Relaxed structures from a DFT study of the bcc Mo(110) / 3.6 H atoms per nm² / bcc Mo(110) junction

They can include metastable forms and reference structures, such as a clean host or a free molecule. Learned potentials proposed many of the starting structures, and made any amorphous part.

The stack (2 H and 80 Mo atoms), relaxed in r2SCAN under constraints:
82
Lattice="7.7178 0 0 2.5726 7.2764 0 0 0 34" pbc="T T F"
Mo 3.859 0 6.5
Mo 1.286 0.91 6.5
Mo 6.431 1.819 6.5
Mo 3.859 2.729 6.5
Mo 1.286 3.638 6.5
Mo 6.431 4.548 6.5
Mo 3.859 5.457 6.5
Mo 9.004 6.367 6.5
Mo 0 0 8.728
Mo 5.145 0.91 8.728
Mo 2.573 1.819 8.728
Mo 7.718 2.729 8.728
Mo 5.145 3.638 8.728
Mo 2.573 4.548 8.728
Mo 7.718 5.457 8.728
Mo 5.145 6.367 8.728
Mo 9.006 6.364 10.948
Mo 1.292 0.912 10.952
Mo 6.431 1.819 10.959
Mo 3.859 2.737 10.955
Mo 9.003 3.639 10.959
Mo 6.43 4.538 10.955
Mo 3.856 5.451 10.955
Mo 6.432 7.275 10.957
Mo 0.058 0.019 13.18
Mo 5.117 0.96 13.183
Mo 2.573 1.878 13.168
Mo 7.708 2.72 13.211
Mo 5.145 3.635 13.206
Mo 2.573 4.545 13.21
Mo 7.689 5.4 13.19
Mo 5.149 6.313 13.168
H 8.689 6.821 13.785
H 2.578 0.458 14.343
Mo 1.234 0.922 15.506
Mo 6.43 1.831 15.469
Mo 3.857 2.739 15.47
Mo 1.292 3.635 15.459
Mo 6.428 4.536 15.461
Mo 3.865 5.439 15.464
Mo 9.021 6.341 15.532
Mo 6.476 7.255 15.513
Mo 5.15 0.911 17.714
Mo 2.575 1.814 17.703
Mo 7.717 2.728 17.704
Mo 5.148 3.631 17.701
Mo 2.574 4.541 17.708
Mo 7.72 5.444 17.714
Mo 5.147 6.361 17.704
Mo 2.573 7.269 17.719
Mo 1.289 0.906 19.931
Mo 6.434 1.816 19.934
Mo 3.862 2.724 19.932
Mo 1.29 3.631 19.931
Mo 6.43 4.542 19.931
Mo 3.861 5.45 19.933
Mo 9.006 6.36 19.935
Mo 6.434 7.271 19.932
Mo 5.147 0.905 22.163
Mo 2.576 1.813 22.162
Mo 7.72 2.723 22.163
Mo 5.147 3.633 22.163
Mo 2.575 4.542 22.163
Mo 7.72 5.452 22.162
Mo 5.146 6.362 22.163
Mo 2.575 7.271 22.164
Mo 1.288 0.904 24.391
Mo 6.434 1.814 24.391
Mo 3.861 2.723 24.391
Mo 1.288 3.633 24.391
Mo 6.434 4.543 24.391
Mo 3.861 5.452 24.391
Mo 9.006 6.362 24.391
Mo 6.434 7.271 24.391
Mo 5.147 0.904 26.619
Mo 2.575 1.814 26.619
Mo 7.72 2.723 26.619
Mo 5.147 3.633 26.619
Mo 2.575 4.543 26.619
Mo 7.72 5.452 26.619
Mo 5.147 6.362 26.619
Mo 2.575 7.271 26.619

The stack (2 H and 80 Mo atoms), relaxed in r2SCAN under constraints:
82
Lattice="7.7178 0 0 2.5726 7.2764 0 0 0 34" pbc="T T F"
Mo 3.859 0 6.5
Mo 1.286 0.91 6.5
Mo 6.431 1.819 6.5
Mo 3.859 2.729 6.5
Mo 1.286 3.638 6.5
Mo 6.431 4.548 6.5
Mo 3.859 5.457 6.5
Mo 9.004 6.367 6.5
Mo 0 0 8.728
Mo 5.145 0.91 8.728
Mo 2.573 1.819 8.728
Mo 7.718 2.729 8.728
Mo 5.145 3.638 8.728
Mo 2.573 4.548 8.728
Mo 7.718 5.457 8.728
Mo 5.145 6.367 8.728
Mo 3.859 0 10.956
Mo 1.286 0.91 10.958
Mo 6.432 1.818 10.956
Mo 3.859 2.727 10.955
Mo 1.288 3.639 10.957
Mo 6.43 4.549 10.957
Mo 3.86 5.458 10.955
Mo 9.004 6.367 10.955
Mo 5.142 0.904 13.183
Mo 2.575 1.817 13.188
Mo 7.718 2.726 13.178
Mo 5.146 3.637 13.186
Mo 2.579 4.55 13.18
Mo 7.72 5.46 13.188
Mo 5.141 6.372 13.189
Mo 2.575 7.273 13.188
Mo 3.854 0.006 15.425
Mo 1.293 0.9 15.427
Mo 6.395 1.764 15.404
Mo 3.872 2.733 15.418
Mo 1.347 3.658 15.402
Mo 6.4 4.595 15.408
Mo 3.851 5.46 15.42
Mo 9.003 6.358 15.424
H 7.403 3.176 15.999
Mo 2.582 1.873 17.628
Mo 5.139 6.312 17.638
Mo 5.154 0.901 17.671
Mo 7.722 2.708 17.748
Mo 5.139 3.631 17.678
Mo 2.57 4.552 17.674
Mo 7.729 5.469 17.684
Mo 10.283 7.274 17.669
H 2.573 0.46 18.801
Mo 6.423 1.818 19.931
Mo 3.862 2.737 19.925
Mo 1.293 3.642 19.927
Mo 6.428 4.542 19.923
Mo 3.859 5.442 19.923
Mo 9.012 6.358 19.922
Mo 1.236 0.92 19.968
Mo 6.484 7.256 19.96
Mo 5.149 0.907 22.167
Mo 2.576 1.815 22.163
Mo 7.715 2.729 22.163
Mo 5.148 3.634 22.161
Mo 2.573 4.545 22.161
Mo 7.723 5.449 22.162
Mo 5.145 6.362 22.163
Mo 2.57 7.269 22.167
Mo 1.288 0.905 24.391
Mo 6.433 1.815 24.391
Mo 3.861 2.724 24.391
Mo 1.288 3.634 24.391
Mo 6.433 4.544 24.391
Mo 3.861 5.453 24.391
Mo 9.006 6.363 24.391
Mo 6.433 7.272 24.391
Mo 5.147 0.905 26.619
Mo 2.574 1.815 26.619
Mo 7.72 2.724 26.619
Mo 5.147 3.634 26.619
Mo 2.574 4.544 26.619
Mo 7.72 5.453 26.619
Mo 5.147 6.363 26.619
Mo 2.575 7.272 26.619

The stack (2 H and 79 Mo atoms), relaxed in r2SCAN under constraints:
81
Lattice="7.7178 0 0 2.5726 7.2764 0 0 0 34" pbc="T T F"
Mo 3.859 0 6.5
Mo 1.286 0.91 6.5
Mo 6.431 1.819 6.5
Mo 3.859 2.729 6.5
Mo 1.286 3.638 6.5
Mo 6.431 4.548 6.5
Mo 3.859 5.457 6.5
Mo 9.004 6.367 6.5
Mo 0 0 8.728
Mo 5.145 0.91 8.728
Mo 2.573 1.819 8.728
Mo 7.718 2.729 8.728
Mo 5.145 3.638 8.728
Mo 2.573 4.548 8.728
Mo 7.718 5.457 8.728
Mo 5.145 6.367 8.728
Mo 1.286 0.913 10.95
Mo 3.859 2.725 10.95
Mo 6.432 1.819 10.958
Mo 1.294 3.644 10.966
Mo 6.435 4.547 10.95
Mo 3.859 5.457 10.956
Mo 9.001 6.368 10.95
Mo 6.424 7.271 10.966
Mo 5.149 0.913 13.167
Mo 2.573 1.819 13.177
Mo 7.714 2.726 13.167
Mo 5.136 3.651 13.19
Mo 2.575 4.547 13.178
Mo 7.718 5.457 13.178
Mo 5.143 6.368 13.178
Mo 2.582 7.264 13.19
Mo 3.874 0.014 15.387
Mo 1.274 0.901 15.387
Mo 6.431 1.819 15.388
Mo 3.871 2.737 15.387
Mo 8.989 3.625 15.387
Mo 6.417 4.541 15.387
H 2.81 4.727 15.389
H 4.91 6.185 15.397
Mo 9.019 6.374 15.387
Mo 5.149 0.912 17.603
Mo 2.573 1.819 17.594
Mo 7.714 2.726 17.603
Mo 5.134 3.652 17.582
Mo 2.572 4.545 17.592
Mo 7.718 5.457 17.593
Mo 5.145 6.37 17.592
Mo 2.583 7.263 17.581
Mo 1.285 0.914 19.816
Mo 6.432 1.819 19.808
Mo 3.86 2.724 19.816
Mo 1.296 3.645 19.802
Mo 6.435 4.546 19.815
Mo 3.859 5.457 19.808
Mo 9 6.369 19.816
Mo 6.422 7.269 19.802
Mo 0 0 22.043
Mo 5.145 0.909 22.047
Mo 2.573 1.819 22.034
Mo 7.718 2.729 22.047
Mo 5.146 3.638 22.043
Mo 2.574 4.549 22.04
Mo 7.718 5.457 22.034
Mo 5.144 6.366 22.04
Mo 3.859 0 24.269
Mo 1.286 0.91 24.269
Mo 6.432 1.819 24.269
Mo 3.859 2.729 24.269
Mo 1.286 3.638 24.269
Mo 6.432 4.548 24.269
Mo 3.859 5.458 24.269
Mo 9.004 6.367 24.269
Mo 0 0 26.497
Mo 5.145 0.91 26.497
Mo 2.573 1.819 26.497
Mo 7.718 2.729 26.497
Mo 5.145 3.638 26.497
Mo 2.573 4.548 26.497
Mo 7.718 5.458 26.497
Mo 5.145 6.367 26.497

One of the parted halves (1 H and 48 Mo atoms), relaxed in r2SCAN with the first 16 atoms held:
49
Lattice="7.7178 0 0 2.5726 7.2764 0 0 0 34" pbc="T T F"
Mo 3.859 0 6.5
Mo 1.286 0.91 6.5
Mo 6.431 1.819 6.5
Mo 3.859 2.729 6.5
Mo 1.286 3.638 6.5
Mo 6.431 4.548 6.5
Mo 3.859 5.457 6.5
Mo 9.004 6.367 6.5
Mo 0 0 8.728
Mo 5.145 0.91 8.728
Mo 2.573 1.819 8.728
Mo 7.718 2.729 8.728
Mo 5.145 3.638 8.728
Mo 2.573 4.548 8.728
Mo 7.718 5.457 8.728
Mo 5.145 6.367 8.728
Mo 1.287 0.909 10.956
Mo 6.43 1.819 10.956
Mo 3.861 2.729 10.956
Mo 1.285 3.637 10.955
Mo 6.432 4.548 10.956
Mo 3.858 5.456 10.955
Mo 9.006 6.367 10.956
Mo 6.432 7.275 10.955
Mo 0 0 13.187
Mo 5.145 0.908 13.191
Mo 2.573 1.82 13.189
Mo 7.719 2.729 13.19
Mo 5.147 3.635 13.192
Mo 2.573 4.546 13.188
Mo 7.718 5.457 13.189
Mo 5.146 6.366 13.189
Mo 1.289 0.908 15.429
Mo 6.434 1.816 15.437
Mo 3.862 2.729 15.435
Mo 1.293 3.636 15.425
Mo 6.43 4.545 15.434
Mo 3.855 5.462 15.424
Mo 9.004 6.363 15.429
Mo 6.431 7.271 15.424
Mo 2.597 7.243 17.548
Mo 5.156 0.894 17.58
Mo 2.562 1.824 17.555
Mo 7.73 2.716 17.579
Mo 5.128 3.659 17.566
Mo 2.568 4.528 17.555
Mo 7.716 5.468 17.552
Mo 5.165 6.367 17.554
H 6.058 2.343 18.643

One of the parted halves (1 H and 32 Mo atoms), relaxed in r2SCAN with the first 16 atoms held:
33
Lattice="7.7178 0 0 2.5726 7.2764 0 0 0 34" pbc="T T F"
Mo 3.851 0.01 24.389
Mo 1.278 0.92 24.389
Mo 6.424 1.829 24.389
Mo 3.851 2.739 24.389
Mo 8.996 3.648 24.389
Mo 6.424 4.558 24.389
Mo 3.851 5.467 24.389
Mo 8.996 6.377 24.389
Mo 7.71 0.01 26.617
Mo 5.137 0.92 26.617
Mo 2.565 1.829 26.617
Mo 7.71 2.739 26.617
Mo 5.137 3.648 26.617
Mo 2.565 4.558 26.617
Mo 7.71 5.467 26.617
Mo 5.137 6.377 26.617
H 7.33 0.543 18.918
Mo 3.839 0.018 20.023
Mo 1.288 0.904 20.002
Mo 6.409 1.848 20.011
Mo 3.847 2.721 20.023
Mo 8.992 3.661 20.022
Mo 6.441 4.559 20.023
Mo 3.874 5.435 20.027
Mo 9.01 6.363 19.999
Mo 7.712 0.008 22.15
Mo 5.14 0.922 22.153
Mo 2.571 1.829 22.161
Mo 7.707 2.739 22.154
Mo 5.135 3.653 22.161
Mo 2.564 4.554 22.157
Mo 7.708 5.463 22.162
Mo 5.141 6.376 22.156

One of the parted halves (1 H and 40 Mo atoms), relaxed in r2SCAN with the first 16 atoms held:
41
Lattice="7.7178 0 0 2.5726 7.2764 0 0 0 34" pbc="T T F"
Mo 3.859 0 6.5
Mo 1.286 0.91 6.5
Mo 6.431 1.819 6.5
Mo 3.859 2.729 6.5
Mo 1.286 3.638 6.5
Mo 6.431 4.548 6.5
Mo 3.859 5.457 6.5
Mo 9.004 6.367 6.5
Mo 0 0 8.728
Mo 5.145 0.91 8.728
Mo 2.573 1.819 8.728
Mo 7.718 2.729 8.728
Mo 5.145 3.638 8.728
Mo 2.573 4.548 8.728
Mo 7.718 5.457 8.728
Mo 5.145 6.367 8.728
Mo 1.286 0.911 10.958
Mo 6.432 1.819 10.956
Mo 3.86 2.73 10.954
Mo 9.002 3.637 10.959
Mo 6.433 4.55 10.957
Mo 3.859 5.457 10.958
Mo 9.007 6.365 10.96
Mo 6.43 7.275 10.956
Mo 5.141 0.915 13.191
Mo 2.572 1.817 13.198
Mo 7.715 2.723 13.192
Mo 5.148 3.639 13.197
Mo 2.574 4.545 13.205
Mo 7.721 5.459 13.202
Mo 5.152 6.366 13.193
Mo 2.571 7.275 13.201
Mo 1.284 0.92 15.314
Mo 6.449 1.82 15.316
Mo 3.883 2.698 15.311
Mo 1.296 3.624 15.346
Mo 6.421 4.554 15.315
Mo 3.868 5.445 15.343
Mo 8.989 6.387 15.329
Mo 6.427 7.258 15.318
H 2.2 5.072 16.411

One of the parted halves (1 H and 40 Mo atoms), relaxed in r2SCAN with the first 16 atoms held:
41
Lattice="7.7178 0 0 2.5726 7.2764 0 0 0 34" pbc="T T F"
Mo 3.851 0.01 24.389
Mo 1.278 0.92 24.389
Mo 6.424 1.829 24.389
Mo 3.851 2.739 24.389
Mo 8.996 3.648 24.389
Mo 6.424 4.558 24.389
Mo 3.851 5.467 24.389
Mo 8.996 6.377 24.389
Mo 7.71 0.01 26.617
Mo 5.137 0.92 26.617
Mo 2.565 1.829 26.617
Mo 7.71 2.739 26.617
Mo 5.137 3.648 26.617
Mo 2.565 4.558 26.617
Mo 7.71 5.467 26.617
Mo 5.137 6.377 26.617
H 8.623 6.901 16.708
Mo 0.001 0 17.774
Mo 5.121 0.94 17.789
Mo 2.559 1.812 17.799
Mo 7.707 2.751 17.802
Mo 5.155 3.65 17.799
Mo 2.588 4.526 17.806
Mo 7.719 5.455 17.772
Mo 5.126 6.384 17.801
Mo 3.853 0.012 19.914
Mo 1.284 0.92 19.924
Mo 6.421 1.828 19.915
Mo 3.847 2.745 19.925
Mo 8.995 3.646 19.919
Mo 6.421 4.553 19.924
Mo 3.853 5.468 19.919
Mo 8.998 6.374 19.912
Mo 7.71 0.011 22.158
Mo 5.14 0.918 22.156
Mo 2.563 1.828 22.161
Mo 7.709 2.74 22.159
Mo 5.137 3.648 22.161
Mo 2.565 4.559 22.163
Mo 7.708 5.466 22.158
Mo 5.138 6.379 22.159

One of the parted halves (2 H and 32 Mo atoms), relaxed in r2SCAN with the first 16 atoms held:
34
Lattice="7.7178 0 0 2.5726 7.2764 0 0 0 34" pbc="T T F"
Mo 3.851 0.01 24.389
Mo 1.278 0.92 24.389
Mo 6.424 1.829 24.389
Mo 3.851 2.739 24.389
Mo 8.996 3.648 24.389
Mo 6.424 4.558 24.389
Mo 3.851 5.467 24.389
Mo 8.996 6.377 24.389
Mo 7.71 0.01 26.617
Mo 5.137 0.92 26.617
Mo 2.565 1.829 26.617
Mo 7.71 2.739 26.617
Mo 5.137 3.648 26.617
Mo 2.565 4.558 26.617
Mo 7.71 5.467 26.617
Mo 5.137 6.377 26.617
H 2.185 2.379 18.919
H 5.517 5.827 18.919
Mo 1.268 0.938 19.997
Mo 6.397 1.832 20.02
Mo 3.864 2.71 20.001
Mo 8.989 3.687 20.012
Mo 6.431 4.519 20.012
Mo 3.837 5.497 20.001
Mo 9.023 6.375 20.02
Mo 6.435 7.269 19.997
Mo 2.568 1.83 22.15
Mo 5.135 6.377 22.15
Mo 7.705 0.007 22.162
Mo 5.142 0.923 22.162
Mo 7.716 2.737 22.157
Mo 5.145 3.647 22.158
Mo 2.557 4.56 22.158
Mo 7.704 5.47 22.157

One of the parted halves (1 H and 32 Mo atoms), relaxed in r2SCAN with the first 16 atoms held:
33
Lattice="7.7178 0 0 2.5726 7.2764 0 0 0 34" pbc="T T F"
Mo 3.859 0 6.5
Mo 1.286 0.91 6.5
Mo 6.431 1.819 6.5
Mo 3.859 2.729 6.5
Mo 1.286 3.638 6.5
Mo 6.431 4.548 6.5
Mo 3.859 5.457 6.5
Mo 9.004 6.367 6.5
Mo 0 0 8.728
Mo 5.145 0.91 8.728
Mo 2.573 1.819 8.728
Mo 7.718 2.729 8.728
Mo 5.145 3.638 8.728
Mo 2.573 4.548 8.728
Mo 7.718 5.457 8.728
Mo 5.145 6.367 8.728
Mo 3.856 0.005 10.955
Mo 1.286 0.906 10.96
Mo 6.429 1.815 10.955
Mo 3.862 2.728 10.96
Mo 1.288 3.635 10.967
Mo 6.434 4.551 10.963
Mo 3.865 5.457 10.955
Mo 9.002 6.366 10.963
Mo 7.714 0.012 13.094
Mo 5.163 0.91 13.093
Mo 2.597 1.787 13.09
Mo 7.731 2.715 13.117
Mo 5.133 3.646 13.094
Mo 2.582 4.532 13.116
Mo 7.703 5.478 13.105
Mo 5.141 6.349 13.094
H 8.625 4.172 14.198

One of the parted halves (1 H and 48 Mo atoms), relaxed in r2SCAN with the first 16 atoms held:
49
Lattice="7.7178 0 0 2.5726 7.2764 0 0 0 34" pbc="T T F"
Mo 3.851 0.01 24.389
Mo 1.278 0.92 24.389
Mo 6.424 1.829 24.389
Mo 3.851 2.739 24.389
Mo 8.996 3.648 24.389
Mo 6.424 4.558 24.389
Mo 3.851 5.467 24.389
Mo 8.996 6.377 24.389
Mo 7.71 0.01 26.617
Mo 5.137 0.92 26.617
Mo 2.565 1.829 26.617
Mo 7.71 2.739 26.617
Mo 5.137 3.648 26.617
Mo 2.565 4.558 26.617
Mo 7.71 5.467 26.617
Mo 5.137 6.377 26.617
H 5.514 0.395 14.474
Mo 3.841 0.023 15.539
Mo 6.414 1.843 15.537
Mo 1.29 0.913 15.563
Mo 3.827 2.769 15.571
Mo 8.98 3.647 15.564
Mo 6.425 4.544 15.566
Mo 3.858 5.486 15.563
Mo 9.014 6.353 15.551
Mo 7.707 0.008 17.682
Mo 5.138 0.922 17.679
Mo 2.562 1.829 17.688
Mo 7.713 2.743 17.693
Mo 5.138 3.65 17.688
Mo 2.571 4.553 17.693
Mo 7.712 5.468 17.684
Mo 5.133 6.378 17.692
Mo 3.853 0.01 19.927
Mo 1.278 0.917 19.928
Mo 6.427 1.83 19.926
Mo 3.851 2.737 19.93
Mo 8.997 3.649 19.928
Mo 6.424 4.556 19.928
Mo 3.854 5.469 19.929
Mo 8.994 6.378 19.925
Mo 7.709 0.009 22.161
Mo 5.14 0.919 22.161
Mo 2.564 1.829 22.16
Mo 7.71 2.74 22.162
Mo 5.137 3.647 22.16
Mo 2.566 4.559 22.161
Mo 7.71 5.467 22.16
Mo 5.139 6.378 22.162

One of the parted halves (1 H and 40 Mo atoms), relaxed in r2SCAN with the first 16 atoms held:
41
Lattice="7.7178 0 0 2.5726 7.2764 0 0 0 34" pbc="T T F"
Mo 3.859 0 6.5
Mo 1.286 0.91 6.5
Mo 6.431 1.819 6.5
Mo 3.859 2.729 6.5
Mo 1.286 3.638 6.5
Mo 6.431 4.548 6.5
Mo 3.859 5.457 6.5
Mo 9.004 6.367 6.5
Mo 0 0 8.728
Mo 5.145 0.91 8.728
Mo 2.573 1.819 8.728
Mo 7.718 2.729 8.728
Mo 5.145 3.638 8.728
Mo 2.573 4.548 8.728
Mo 7.718 5.457 8.728
Mo 5.145 6.367 8.728
Mo 3.858 0.001 10.957
Mo 1.287 0.91 10.959
Mo 6.432 1.816 10.96
Mo 3.858 2.728 10.956
Mo 9.002 3.639 10.957
Mo 6.432 4.548 10.956
Mo 3.858 5.458 10.954
Mo 9.003 6.366 10.959
Mo 5.145 0.91 13.202
Mo 2.578 1.819 13.193
Mo 7.714 2.726 13.201
Mo 5.141 3.644 13.191
Mo 2.57 4.544 13.198
Mo 7.715 5.452 13.193
Mo 5.146 6.367 13.197
Mo 2.573 7.274 13.205
Mo 3.846 0.006 15.315
Mo 1.293 0.897 15.344
Mo 6.414 1.839 15.329
Mo 3.853 2.71 15.319
Mo 9.001 3.649 15.315
Mo 6.448 4.549 15.316
Mo 3.881 5.425 15.31
Mo 9.012 6.354 15.345
H 7.342 0.524 16.412

One of the parted halves (1 H and 40 Mo atoms), relaxed in r2SCAN with the first 16 atoms held:
41
Lattice="7.7178 0 0 2.5726 7.2764 0 0 0 34" pbc="T T F"
Mo 3.851 0.01 24.389
Mo 1.278 0.92 24.389
Mo 6.424 1.829 24.389
Mo 3.851 2.739 24.389
Mo 8.996 3.648 24.389
Mo 6.424 4.558 24.389
Mo 3.851 5.467 24.389
Mo 8.996 6.377 24.389
Mo 7.71 0.01 26.617
Mo 5.137 0.92 26.617
Mo 2.565 1.829 26.617
Mo 7.71 2.739 26.617
Mo 5.137 3.648 26.617
Mo 2.565 4.558 26.617
Mo 7.71 5.467 26.617
Mo 5.137 6.377 26.617
H 3.477 0.534 16.709
Mo 7.697 0.016 17.801
Mo 5.146 0.909 17.773
Mo 2.547 1.85 17.789
Mo 7.705 2.721 17.798
Mo 5.134 3.659 17.802
Mo 2.583 4.559 17.8
Mo 7.732 5.436 17.807
Mo 5.147 6.363 17.773
Mo 3.852 0.008 19.912
Mo 1.28 0.921 19.914
Mo 6.43 1.83 19.924
Mo 3.848 2.736 19.915
Mo 8.993 3.654 19.925
Mo 6.422 4.555 19.919
Mo 3.849 5.462 19.924
Mo 8.998 6.377 19.919
Mo 7.71 0.012 22.159
Mo 5.138 0.92 22.158
Mo 2.566 1.827 22.157
Mo 7.709 2.738 22.161
Mo 5.136 3.649 22.159
Mo 2.565 4.558 22.16
Mo 7.709 5.468 22.163
Mo 5.136 6.376 22.158

One of the parted halves (48 Mo atoms), relaxed in r2SCAN with the first 16 atoms held:
48
Lattice="7.7178 0 0 2.5726 7.2764 0 0 0 34" pbc="T T F"
Mo 3.859 0 6.5
Mo 1.286 0.91 6.5
Mo 6.431 1.819 6.5
Mo 3.859 2.729 6.5
Mo 1.286 3.638 6.5
Mo 6.431 4.548 6.5
Mo 3.859 5.457 6.5
Mo 9.004 6.367 6.5
Mo 0 0 8.728
Mo 5.145 0.91 8.728
Mo 2.573 1.819 8.728
Mo 7.718 2.729 8.728
Mo 5.145 3.638 8.728
Mo 2.573 4.548 8.728
Mo 7.718 5.457 8.728
Mo 5.145 6.367 8.728
Mo 3.858 -0.001 10.956
Mo 1.287 0.91 10.956
Mo 6.431 1.818 10.956
Mo 3.86 2.729 10.956
Mo 1.286 3.637 10.956
Mo 6.433 4.548 10.956
Mo 3.858 5.457 10.956
Mo 9.005 6.367 10.956
Mo 0 0 13.19
Mo 5.146 0.91 13.19
Mo 2.573 1.819 13.19
Mo 7.718 2.728 13.19
Mo 5.146 3.638 13.19
Mo 2.573 4.548 13.19
Mo 7.718 5.457 13.19
Mo 5.146 6.367 13.19
Mo 3.86 0 15.432
Mo 1.287 0.909 15.432
Mo 6.433 1.819 15.432
Mo 3.859 2.728 15.432
Mo 1.287 3.638 15.432
Mo 6.432 4.547 15.432
Mo 3.86 5.457 15.432
Mo 9.004 6.367 15.432
Mo 5.146 0.91 17.554
Mo 2.574 1.819 17.553
Mo 7.719 2.729 17.553
Mo 5.146 3.637 17.554
Mo 2.573 4.548 17.553
Mo 7.718 5.456 17.553
Mo 5.147 6.367 17.554
Mo 2.574 7.275 17.554

One of the parted halves (2 H and 32 Mo atoms), relaxed in r2SCAN with the first 16 atoms held:
34
Lattice="7.7178 0 0 2.5726 7.2764 0 0 0 34" pbc="T T F"
Mo 3.851 0.01 24.389
Mo 1.278 0.92 24.389
Mo 6.424 1.829 24.389
Mo 3.851 2.739 24.389
Mo 8.996 3.648 24.389
Mo 6.424 4.558 24.389
Mo 3.851 5.467 24.389
Mo 8.996 6.377 24.389
Mo 7.71 0.01 26.617
Mo 5.137 0.92 26.617
Mo 2.565 1.829 26.617
Mo 7.71 2.739 26.617
Mo 5.137 3.648 26.617
Mo 2.565 4.558 26.617
Mo 7.71 5.467 26.617
Mo 5.137 6.377 26.617
H 2.945 1.279 18.919
H 2.185 5.109 18.918
Mo 1.264 0.948 20.001
Mo 6.452 1.827 20.02
Mo 3.86 2.721 19.997
Mo 8.987 3.667 19.996
Mo 6.396 4.56 20.02
Mo 3.865 5.439 20
Mo 8.987 6.415 20.012
Mo 6.432 7.248 20.012
Mo 2.562 1.829 22.15
Mo 2.568 4.559 22.15
Mo 7.701 0.011 22.158
Mo 5.132 0.922 22.157
Mo 7.706 2.736 22.162
Mo 5.141 3.651 22.162
Mo 7.715 5.465 22.157
Mo 5.146 6.376 22.158
